Relaxed surfaces of TeGa2Ba6O12 (Fmmm)

Miller indices refer to the conventional cell with roughly a = 5.8 Å, b = 17.3 Å, c = 13.1 Å. A slab's termination, or an adsorbate's site, needn't be the most stable one. Unless it was free, the lattice is the bulk crystal's, which may come from another functional.

A (001) slab (12 Ba, 4 Ga, 24 O and 2 Te atoms), relaxed in r2SCAN+rVV10:
42
Lattice="5.8048 0 0 -2.9024 8.7124 0 0 0 26.1871" pbc="T T F"
O 0 0 7.892
Ba 2.902 0 7.953
O 2.902 2.843 7.971
Ba 0 3.021 8.01
Ba 2.902 5.691 8.01
O 0 5.869 7.971
Te 0 0 9.826
O 1.367 1.359 9.843
O 4.438 1.359 9.843
O -1.536 7.354 9.843
O 1.536 7.354 9.843
Ga 2.902 3.03 9.866
O -1.451 4.356 9.87
O 1.451 4.356 9.87
Ga 0 5.682 9.866
Ba 2.902 0 11.727
Ba 0 2.961 11.741
Ba 2.902 5.752 11.741
O 0 0 11.795
O 2.902 2.827 11.783
O 0 5.886 11.783
O 2.902 0 14.392
O 0 2.827 14.404
Ba 2.902 2.961 14.446
Ba 0 5.752 14.446
O 2.902 5.886 14.404
Ba 0 0 14.46
O 1.536 1.359 16.344
O 4.269 1.359 16.344
Ga 0 3.03 16.321
O -1.451 4.356 16.317
O 1.451 4.356 16.317
Ga 2.902 5.682 16.321
O -1.367 7.354 16.344
O 1.367 7.354 16.344
Te 2.902 0 16.361
Ba 0 0 18.234
O 0 2.843 18.216
Ba 2.902 3.021 18.177
Ba 0 5.691 18.177
O 2.902 5.869 18.216
O 2.902 0 18.296

A (010) slab (12 Ba, 4 Ga, 24 O and 2 Te atoms), relaxed in r2SCAN+rVV10:
42
Lattice="5.8048 0 0 -2.9024 6.4716 0 0 0 33.2248" pbc="T T F"
O 5.021 0 8.189
Ga 3.468 0 9.166
Ba 0.275 1.961 9.181
Ba 3.177 4.511 9.181
O 2.853 1.752 9.26
O -0.049 4.719 9.26
O 1.208 0 10.899
O 4.261 0 10.987
Te 5.698 0 12.25
O -0.112 1.967 12.242
O 2.79 4.505 12.242
Ba 2.796 1.858 12.271
Ba -0.106 4.614 12.271
O 1.259 0 13.613
O 4.355 0 13.631
O 2.802 1.915 15.086
O -0.1 4.557 15.086
Ba -0.099 1.875 15.221
Ba 2.803 4.596 15.221
Ga 2.803 0 15.313
O 1.349 0 16.61
O 4.252 0 16.615
Ga 5.705 0 17.912
Ba 2.803 1.875 18.004
Ba -0.099 4.596 18.004
O -0.1 1.915 18.139
O 2.802 4.557 18.139
O 1.453 0 19.594
O 4.161 0 19.611
Te 2.796 0 20.975
Ba -0.106 1.858 20.954
O 2.79 1.967 20.982
O -0.112 4.505 20.982
Ba 2.796 4.614 20.954
O 1.359 0 22.238
O 4.111 0 22.326
O -0.049 1.752 23.965
Ba 3.177 1.961 24.044
Ba 0.275 4.511 24.044
O 2.853 4.719 23.965
Ga 0.565 0 24.059
O 2.118 0 25.036

A (001) slab (18 Ba, 6 Ga, 36 O and 3 Te atoms), relaxed in r2SCAN+rVV10 with the first 21 atoms held:
63
Lattice="5.8048 0 0 -2.9024 8.7124 0 0 0 32.6587" pbc="T T F"
O 2.902 0 14.372
O 0 2.838 14.414
O 2.902 5.875 14.414
Ba 0 0 14.461
Ba 2.902 2.968 14.452
Ba 0 5.745 14.452
Te 2.902 0 16.329
O 1.54 1.356 16.329
O 4.264 1.356 16.329
Ga 0 3.057 16.329
O -1.451 4.356 16.329
O 1.451 4.356 16.329
Ga 2.902 5.656 16.329
O -1.362 7.356 16.329
O 1.362 7.356 16.329
Ba 0 0 18.198
O 0 2.838 18.245
Ba 2.902 2.968 18.207
Ba 0 5.745 18.207
O 2.902 5.875 18.245
O 2.902 0 18.287
O 0 0 7.89
Ba 2.902 0 7.952
O 2.902 2.843 7.972
Ba 0 3.021 8.011
Ba 2.902 5.691 8.011
O 0 5.869 7.972
Te 0 0 9.825
O 1.366 1.36 9.843
O 4.439 1.36 9.843
O -1.537 7.353 9.843
O 1.537 7.353 9.843
Ga 2.902 3.03 9.867
O -1.451 4.356 9.871
O 1.451 4.356 9.871
Ga 0 5.682 9.867
Ba 2.902 0 11.72
Ba 0 2.962 11.743
Ba 2.902 5.75 11.743
O 0 0 11.796
O 2.902 2.83 11.784
O 0 5.883 11.784
O 0 0 20.863
Ba 2.902 0 20.938
O 2.902 2.83 20.875
Ba 0 2.962 20.916
Ba 2.902 5.75 20.916
O 0 5.883 20.875
Te 0 0 22.834
O 1.366 1.36 22.816
O 4.439 1.36 22.816
Ga 2.902 3.03 22.792
O -1.451 4.356 22.787
O 1.451 4.356 22.787
Ga 0 5.682 22.792
O -1.537 7.353 22.816
O 1.537 7.353 22.816
Ba 0 3.021 24.648
Ba 2.902 5.691 24.648
Ba 2.902 0 24.706
O 2.902 2.843 24.687
O 0 5.869 24.687
O 0 0 24.769
